Relaxed structures: I-42d MgGeAs2(001) on P-4m2 InGaAs2(100) [zincblende (110)]

2 cells of MgGeAs2(001) on 3 of InGaAs2(100), with [010] along [001]; the film is strained by +4.2% and −0.3% in the plane and −2.6% along its normal. The learned potential PET-MAD placed the film on the substrate, for up to three pairs of terminations. DFT then relaxed up to 6 Å on each side of the interface, with the rest of the substrate held and the rest of the film rigid, and the same atoms of each slab alone.

The interface (68 As, 18 Ga, 16 Ge, 18 In and 16 Mg atoms), relaxed in r2SCAN+rVV10:
136
Lattice="0 5.929 0 -12.3861 0 0 0 0 60.48" pbc="T T F"
As -8.261 1.472 7.347
As -4.133 1.472 7.347
As -0.004 1.472 7.347
Ga -10.325 2.571 8.115
Ga -6.197 2.571 8.115
Ga -2.068 2.571 8.115
In -8.256 0.029 9.581
In -4.128 0.029 9.581
In 0.001 0.029 9.581
As -10.323 4.346 9.776
As -6.194 4.346 9.776
As -2.065 4.346 9.776
As -12.384 1.565 11.752
As -8.255 1.565 11.752
As -4.127 1.565 11.752
Ga -10.32 2.944 11.818
Ga -6.191 2.944 11.818
Ga -2.063 2.944 11.818
In -8.257 0 13.853
In -4.129 0 13.853
In 0 0 13.853
As -10.322 4.327 13.853
As -6.193 4.327 13.853
As -2.064 4.327 13.853
As -8.257 1.602 15.918
As -4.129 1.602 15.918
As 0 1.602 15.918
Ga -10.322 2.965 15.918
Ga -6.193 2.965 15.918
Ga -2.064 2.965 15.918
In -8.257 0 17.982
In -4.129 0 17.982
In 0 0 17.982
As -10.322 4.327 17.982
As -6.193 4.327 17.982
As -2.064 4.327 17.982
As -8.257 1.602 20.046
As -4.129 1.602 20.046
As 0 1.602 20.046
Ga -10.322 2.965 20.046
Ga -6.193 2.965 20.046
Ga -2.064 2.965 20.046
In -8.257 0 22.111
In -4.129 0 22.111
In 0 0 22.111
As -10.322 4.327 22.111
As -6.193 4.327 22.111
As -2.064 4.327 22.111
As -8.257 1.602 24.175
As -4.129 1.602 24.175
As 0 1.602 24.175
Ga -10.322 2.965 24.175
Ga -6.193 2.965 24.175
Ga -2.064 2.965 24.175
As -6.23 4.316 26.237
As -2.048 4.321 26.236
As -10.296 4.356 26.206
In -12.38 5.915 26.248
In -4.144 5.863 26.16
In -8.241 0.068 26.312
As -4.121 1.583 28.136
Ga -10.384 2.996 28.242
As -0.038 1.571 28.341
Ga -6.168 2.982 28.324
Ga -2.094 2.961 28.297
As -8.286 1.647 28.431
In -3.916 5.895 30.168
As -10.322 4.388 30.306
As -6.06 4.375 30.358
In -8.095 0.012 30.519
As -2.063 3.943 30.568
In -12.036 0.644 30.779
As -3.45 2.176 31.678
As -10.657 2.618 31.986
Ge -8.689 1.322 32.761
Mg -5.231 3.809 32.762
Mg -12.271 4.463 32.916
Ge -1.815 1.008 33.009
As -7.23 2.715 34.132
As -3.664 5.612 34.073
As -10.083 5.719 34.118
As -0.921 2.718 34.498
Mg -5.475 1.171 35.42
Ge -8.621 4.245 35.465
Ge -2.493 4.139 35.628
Mg -11.583 1.213 35.711
As -7.05 5.555 36.835
As -4.036 2.8 36.912
As -10.076 2.924 36.935
As -0.906 5.512 36.905
Ge -11.73 4.185 38.229
Ge -5.536 4.185 38.229
Mg -8.628 1.217 38.251
Mg -2.435 1.217 38.251
As -6.903 2.697 39.586
As -0.71 2.697 39.586
As -10.351 5.661 39.583
As -4.158 5.661 39.583
Ge -11.725 1.212 40.939
Ge -5.532 1.212 40.939
Mg -8.628 4.182 40.918
Mg -2.435 4.182 40.918
As -10.18 2.558 42.277
As -3.986 2.558 42.277
As -7.083 5.808 42.283
As -0.89 5.808 42.283
Ge -8.633 1.22 43.62
Ge -2.44 1.22 43.62
Mg -11.725 4.182 43.642
Mg -5.532 4.182 43.642
As -7.255 2.697 44.974
As -1.061 2.697 44.974
As -10 5.662 44.976
As -3.807 5.662 44.976
Mg -11.724 1.217 46.308
Mg -5.531 1.217 46.308
Ge -8.629 4.176 46.33
Ge -2.436 4.176 46.33
As -10.179 2.843 47.674
As -3.986 2.843 47.674
As -7.083 5.522 47.668
As -0.89 5.522 47.668
Ge -11.697 4.187 48.976
Ge -5.504 4.187 48.976
Mg -8.681 1.204 49.088
Mg -2.488 1.204 49.088
As -6.895 2.731 50.324
As -0.702 2.731 50.324
As -10.346 5.57 50.491
As -4.153 5.57 50.491
Ge -12.203 0.847 51.519
Ge -6.01 0.847 51.519
Mg -8.295 4.351 51.821
Mg -2.102 4.351 51.821
As -7.545 0.478 53.151
As -1.352 0.478 53.151

The strained slab of I-42d MgGeAs2(001) alone (32 As, 16 Ge and 16 Mg atoms), relaxed in r2SCAN+rVV10:
64
Lattice="0 5.929 0 -12.3861 0 0 0 0 34.56" pbc="T T F"
As -11.156 2.264 6.637
As -3.347 0.964 6.954
Ge -0.989 0.972 7.791
Mg -11.87 4.586 7.767
Mg -4.597 3.118 7.901
Ge -9.362 1.613 7.98
As -7.312 2.741 8.742
As -4.053 5.48 8.873
As -0.768 2.915 9.233
As -9.987 5.618 9.181
Mg -5.699 1.113 10.249
Ge -8.509 4.145 10.39
Ge -2.489 4.203 10.352
Mg -11.671 1.221 10.536
As -4.065 2.796 11.622
As -10.088 2.87 11.786
As -7.086 5.512 11.783
As -0.932 5.506 11.757
Mg -8.632 1.202 13.09
Mg -2.439 1.202 13.09
Ge -11.734 4.169 13.068
Ge -5.541 4.169 13.068
As -6.908 2.682 14.424
As -0.715 2.682 14.424
As -10.355 5.646 14.421
As -4.162 5.646 14.421
Ge -11.729 1.196 15.777
Ge -5.536 1.196 15.777
Mg -8.632 4.166 15.756
Mg -2.439 4.166 15.756
As -10.184 2.542 17.115
As -3.991 2.542 17.115
As -7.087 5.792 17.122
As -0.894 5.792 17.122
Ge -8.637 1.205 18.458
Ge -2.444 1.205 18.458
Mg -11.729 4.166 18.48
Mg -5.536 4.166 18.48
As -7.259 2.681 19.812
As -1.066 2.681 19.812
As -10.004 5.646 19.814
As -3.811 5.646 19.814
Mg -11.729 1.202 21.146
Mg -5.535 1.202 21.146
Ge -8.633 4.161 21.168
Ge -2.44 4.161 21.168
As -10.184 2.828 22.512
As -3.991 2.828 22.512
As -7.087 5.506 22.506
As -0.894 5.506 22.506
Ge -11.702 4.172 23.815
Ge -5.509 4.172 23.815
Mg -8.685 1.189 23.926
Mg -2.492 1.189 23.926
As -6.899 2.716 25.163
As -0.706 2.716 25.163
As -10.35 5.554 25.329
As -4.157 5.554 25.329
Ge -12.207 0.831 26.357
Ge -6.014 0.831 26.357
Mg -8.299 4.336 26.659
Mg -2.106 4.336 26.659
As -7.549 0.463 27.99
As -1.356 0.463 27.99

The interface (68 As, 18 Ga, 16 Ge, 18 In and 16 Mg atoms), relaxed in r2SCAN+rVV10:
136
Lattice="0 5.929 0 -12.3861 0 0 0 0 60.48" pbc="T T F"
As -10.328 4.101 7.443
As -6.199 4.101 7.443
As -2.07 4.101 7.443
In -8.263 5.509 8.081
In -4.135 5.509 8.081
In -0.006 5.509 8.081
Ga -10.32 2.978 9.643
Ga -6.192 2.978 9.643
Ga -2.063 2.978 9.643
As -8.257 1.605 9.69
As -4.128 1.605 9.69
As 0 1.605 9.69
As -10.321 4.307 11.759
As -6.193 4.307 11.759
As -2.064 4.307 11.759
In -8.256 5.923 11.782
In -4.128 5.923 11.782
In 0.001 5.923 11.782
As -8.257 1.602 13.831
As -4.129 1.602 13.831
As 0 1.602 13.831
Ga -10.322 2.965 13.831
Ga -6.193 2.965 13.831
Ga -2.064 2.965 13.831
In -8.257 0 15.895
In -4.129 0 15.895
In 0 0 15.895
As -10.322 4.327 15.895
As -6.193 4.327 15.895
As -2.064 4.327 15.895
As -8.257 1.602 17.959
As -4.129 1.602 17.959
As 0 1.602 17.959
Ga -10.322 2.965 17.959
Ga -6.193 2.965 17.959
Ga -2.064 2.965 17.959
In -8.257 0 20.024
In -4.129 0 20.024
In 0 0 20.024
As -10.322 4.327 20.024
As -6.193 4.327 20.024
As -2.064 4.327 20.024
As -8.257 1.602 22.088
As -4.129 1.602 22.088
As 0 1.602 22.088
Ga -10.322 2.965 22.088
Ga -6.193 2.965 22.088
Ga -2.064 2.965 22.088
In -8.257 0 24.152
In -4.129 0 24.152
In 0 0 24.152
As -10.322 4.327 24.152
As -6.193 4.327 24.152
As -2.064 4.327 24.152
Ga -6.227 2.913 26.142
As -4.13 1.587 26.235
As -12.359 1.655 26.173
Ga -2.074 2.94 26.2
As -8.274 1.541 26.274
Ga -10.268 3.002 26.259
As -6.182 4.298 28.112
In -0.025 0.017 28.169
In -4.173 0.023 28.331
As -2.098 4.326 28.256
In -8.232 0.017 28.449
As -10.342 4.337 28.375
Ga -6.137 2.982 30.173
As -12.335 1.488 30.361
As -8.206 1.69 30.507
Ga -10.246 2.989 30.5
Ga -1.401 3.607 30.487
As -4.436 1.087 30.695
As -5.74 5.047 31.631
As -0.547 5.525 31.902
Mg -2.345 1.563 32.636
Ge -10.936 4.204 32.614
Mg -7.431 0.818 32.811
Ge -4.045 3.919 32.957
As -12.343 2.637 33.931
As -9.495 5.589 34.022
As -5.901 2.636 34.07
As -3.147 5.703 34.358
Ge -10.887 1.202 35.348
Mg -7.748 4.082 35.36
Mg -1.444 4.125 35.527
Ge -4.709 1.138 35.564
As -9.318 2.511 36.734
As -3.123 2.52 36.817
As -6.274 5.716 36.816
As -12.338 5.811 36.82
Ge -7.778 1.167 38.131
Ge -1.585 1.167 38.131
Mg -10.869 4.128 38.153
Mg -4.676 4.128 38.153
As -6.399 2.643 39.485
As -0.206 2.643 39.485
As -9.145 5.608 39.487
As -2.951 5.608 39.487
Mg -10.869 1.163 40.819
Mg -4.676 1.163 40.819
Ge -7.773 4.123 40.841
Ge -1.58 4.123 40.841
As -9.324 2.789 42.185
As -3.131 2.789 42.185
As -6.228 5.468 42.179
As -0.035 5.468 42.179
Mg -7.773 1.163 43.544
Mg -1.58 1.163 43.544
Ge -10.874 4.131 43.522
Ge -4.681 4.131 43.522
As -12.241 2.644 44.878
As -6.048 2.644 44.878
As -9.496 5.607 44.876
As -3.303 5.607 44.876
Ge -10.87 1.158 46.232
Ge -4.677 1.158 46.232
Mg -7.772 4.128 46.21
Mg -1.579 4.128 46.21
As -9.324 2.504 47.57
As -3.131 2.504 47.57
As -6.228 5.754 47.576
As -0.035 5.754 47.576
Ge -7.746 1.169 48.878
Ge -1.552 1.169 48.878
Mg -10.922 4.115 48.99
Mg -4.729 4.115 48.99
As -9.136 5.642 50.226
As -2.943 5.642 50.226
As -6.394 2.552 50.393
As -0.201 2.552 50.393
Ge -8.251 3.757 51.421
Ge -2.058 3.757 51.421
Mg -10.536 1.333 51.723
Mg -4.343 1.333 51.723
As -9.786 3.389 53.053
As -3.593 3.389 53.053
